Relaxed structures from a DFT study of O at the coherent interface of Cu(111) with two sheets of h-BN

They can include metastable forms and reference structures, such as a clean host or a free molecule. Learned potentials proposed many of the starting structures, and made any amorphous part.

A slab (B24Cu84N24O), relaxed in r2SCAN+rVV10 with the first 36 atoms held:
133
Lattice="7.5523 4.3603 0 -7.5523 4.3603 0 0 0 31.69" pbc="T T F"
B -1.234 2.165 9.799
B 1.283 2.165 9.799
N -2.493 2.891 9.792
N 0.024 2.891 9.792
N 2.542 2.891 9.792
B -5.011 4.345 9.799
B -2.493 4.345 9.799
B 0.024 4.345 9.799
B 2.542 4.345 9.799
B 5.059 4.345 9.799
N -6.269 5.071 9.792
N -3.752 5.072 9.792
N -1.234 5.072 9.792
N 1.283 5.072 9.792
N 3.801 5.072 9.792
N 6.318 5.072 9.792
B -3.752 6.525 9.799
B -1.234 6.525 9.799
B 1.283 6.525 9.799
B 3.801 6.525 9.799
N -2.493 7.251 9.792
N 0.024 7.252 9.792
N 2.542 7.252 9.792
B 0.024 8.705 9.799
Cu -2.493 2.891 12.914
Cu 0.024 2.891 12.914
Cu 2.542 2.891 12.914
Cu -6.269 5.071 12.914
Cu -3.752 5.072 12.914
Cu -1.234 5.072 12.914
Cu 1.283 5.072 12.914
Cu 3.801 5.072 12.914
Cu 6.318 5.072 12.914
Cu -2.493 7.251 12.914
Cu 0.024 7.252 12.914
Cu 2.542 7.252 12.914
O 0.787 2.452 5.024
B -0.005 2.909 6.16
N 1.354 2.124 6.389
B -1.224 0.718 6.488
N -1.246 2.154 6.455
B -2.481 2.877 6.52
B 2.619 2.905 6.49
N -7.51 4.335 6.494
N -2.481 4.339 6.526
N 2.56 4.335 6.494
N 5.077 4.337 6.534
N 0.028 4.361 6.455
B -6.242 4.999 6.49
B -3.725 5.057 6.548
B -1.216 5.069 6.52
B 1.283 5.06 6.489
B 3.82 5.063 6.528
N 1.299 6.514 6.534
B 0.042 7.24 6.528
N -4.987 4.32 6.557
N -3.718 6.518 6.557
N -1.214 6.523 6.55
N 3.813 6.509 6.551
B 2.56 7.224 6.555
B -2.459 7.251 6.554
Cu -1.234 2.164 14.948
Cu 1.283 2.164 14.948
Cu -5.01 4.345 14.948
Cu -2.493 4.345 14.948
Cu 0.025 4.345 14.948
Cu 2.542 4.345 14.948
Cu 5.059 4.344 14.948
Cu -3.752 6.525 14.948
Cu -1.234 6.525 14.948
Cu 1.283 6.525 14.948
Cu 3.801 6.525 14.948
Cu 0.024 8.705 14.948
Cu -2.487 1.44 16.999
Cu 0.03 1.44 16.999
Cu -6.264 3.62 16.999
Cu -3.746 3.621 16.999
Cu -1.229 3.621 16.999
Cu 1.289 3.621 16.999
Cu 3.806 3.621 16.999
Cu -5.005 5.801 16.999
Cu -2.487 5.801 16.999
Cu 0.03 5.801 16.999
Cu 2.547 5.801 16.999
Cu -1.229 7.981 16.999
Cu -1.23 0.712 19.055
Cu -5.006 2.892 19.055
Cu -2.489 2.892 19.055
Cu 0.029 2.892 19.055
Cu 2.546 2.892 19.055
Cu -6.265 5.073 19.055
Cu -3.748 5.073 19.055
Cu -1.23 5.073 19.055
Cu 1.287 5.073 19.055
Cu 3.805 5.073 19.055
Cu -2.489 7.253 19.055
Cu 0.029 7.253 19.055
Cu -3.748 2.165 21.113
Cu -1.23 2.166 21.113
Cu 1.287 2.165 21.113
Cu -7.524 4.346 21.113
Cu -5.006 4.346 21.113
Cu -2.489 4.346 21.113
Cu 0.029 4.346 21.113
Cu 2.546 4.346 21.113
Cu 5.064 4.346 21.113
Cu -3.747 6.526 21.113
Cu -1.23 6.526 21.113
Cu 1.287 6.526 21.113
Cu -2.484 1.442 23.164
Cu 0.034 1.442 23.164
Cu -6.26 3.622 23.164
Cu -3.742 3.622 23.164
Cu -1.225 3.622 23.164
Cu 1.293 3.622 23.164
Cu 3.81 3.622 23.164
Cu -5.001 5.802 23.164
Cu -2.484 5.802 23.164
Cu 0.034 5.802 23.164
Cu 2.551 5.802 23.164
Cu -1.225 7.982 23.164
Cu -1.226 0.714 25.202
Cu -5.002 2.894 25.202
Cu -2.484 2.895 25.202
Cu 0.033 2.894 25.202
Cu 2.551 2.894 25.202
Cu -6.26 5.075 25.202
Cu -3.743 5.075 25.202
Cu -1.226 5.075 25.202
Cu 1.292 5.075 25.202
Cu 3.809 5.075 25.202
Cu -2.484 7.255 25.202
Cu 0.033 7.255 25.202
